Relaxed point defects in Ba3Ge5 (Cmcm)

Each is one defect in a periodic cell, named by the atoms that it adds and removes. Nearby atoms may have rearranged, and its site needn't be the most stable one. Unless it was free, the lattice is the bulk crystal's, which may come from another functional.

One Ba vacancy (Ba17Ge30), relaxed in LDA:
47
Lattice="10.085 0 0 0 0 10.146 -5.0425 -12.5928 0" pbc="T T T"
Ba -2.94 -8.423 0.031
Ba 2.94 -8.423 0.031
Ba -2.203 -12.544 0.078
Ba 2.203 -12.544 0.078
Ge 0 -10.093 0.704
Ge 5.043 -5.901 0.729
Ge 0 -1.743 0.761
Ge 0 -12.041 2.536
Ge -1.796 -10.17 2.536
Ge 1.796 -10.17 2.536
Ge 5.043 -7.861 2.536
Ba 0 -7.119 2.536
Ge 3.219 -5.984 2.536
Ge 6.866 -5.984 2.536
Ge 0 -3.736 2.536
Ba 5.043 -2.899 2.536
Ge 1.814 -1.893 2.536
Ge 8.271 -1.893 2.536
Ge 5.043 -5.901 4.344
Ge 0 -1.743 4.312
Ge 0 -10.093 4.369
Ba -2.203 -12.544 4.995
Ba 2.203 -12.544 4.995
Ba -2.94 -8.423 5.042
Ba 2.94 -8.423 5.042
Ba 2.142 -4.202 5.092
Ba 7.943 -4.202 5.092
Ge 5.043 -10.892 5.803
Ge 0 -6.702 5.8
Ge 5.043 -2.408 5.8
Ge -3.206 -10.784 7.609
Ge 3.206 -10.784 7.609
Ba 0 -9.671 7.609
Ge 5.043 -8.94 7.609
Ge -1.842 -6.594 7.609
Ge 1.842 -6.594 7.609
Ba 5.043 -5.461 7.609
Ge 0 -4.739 7.609
Ge 3.21 -2.332 7.609
Ge 6.875 -2.332 7.609
Ba 0 -1.303 7.609
Ge 5.043 -0.47 7.609
Ge 5.043 -10.892 9.416
Ge 0 -6.702 9.419
Ge 5.043 -2.408 9.419
Ba 2.142 -4.202 10.127
Ba 7.943 -4.202 10.127

One Ge vacancy (Ba18Ge29), relaxed in LDA:
47
Lattice="10.085 0 0 0 0 10.146 -5.0425 -12.5928 0" pbc="T T T"
Ba 2.135 -4.236 0.039
Ba 7.95 -4.236 0.039
Ba 2.913 -0.015 0.003
Ba 7.172 -0.015 0.003
Ge 0 -10.108 0.714
Ge 5.043 -5.896 0.74
Ge 0 -1.739 0.714
Ge 0 -12.05 2.536
Ba 5.043 -11.397 2.536
Ge -1.831 -10.188 2.536
Ge 1.831 -10.188 2.536
Ba 0 -7.117 2.536
Ge 3.305 -6.027 2.536
Ge 6.78 -6.027 2.536
Ge 0 -3.672 2.536
Ba 5.043 -2.944 2.536
Ge 1.827 -1.813 2.536
Ge 8.258 -1.813 2.536
Ge 5.043 -5.896 4.333
Ge 0 -10.108 4.359
Ge 0 -1.739 4.359
Ba 2.135 -4.236 5.034
Ba 7.95 -4.236 5.034
Ba -2.91 -8.383 5.084
Ba 2.91 -8.383 5.084
Ba 2.913 -0.015 5.07
Ba 7.172 -0.015 5.07
Ge 5.043 -10.887 5.784
Ge 0 -6.7 5.793
Ge 5.043 -2.519 5.796
Ge -3.211 -10.779 7.609
Ge 3.211 -10.779 7.609
Ba 0 -9.708 7.609
Ge 5.043 -8.934 7.609
Ge -1.824 -6.597 7.609
Ge 1.824 -6.597 7.609
Ba 5.043 -5.498 7.609
Ge 0 -4.742 7.609
Ge 3.226 -2.442 7.609
Ge 6.859 -2.442 7.609
Ba 0 -1.293 7.609
Ge 5.043 -0.563 7.609
Ge 5.043 -10.887 9.435
Ge 0 -6.7 9.426
Ge 5.043 -2.519 9.423
Ba -2.91 -8.383 10.135
Ba 2.91 -8.383 10.135
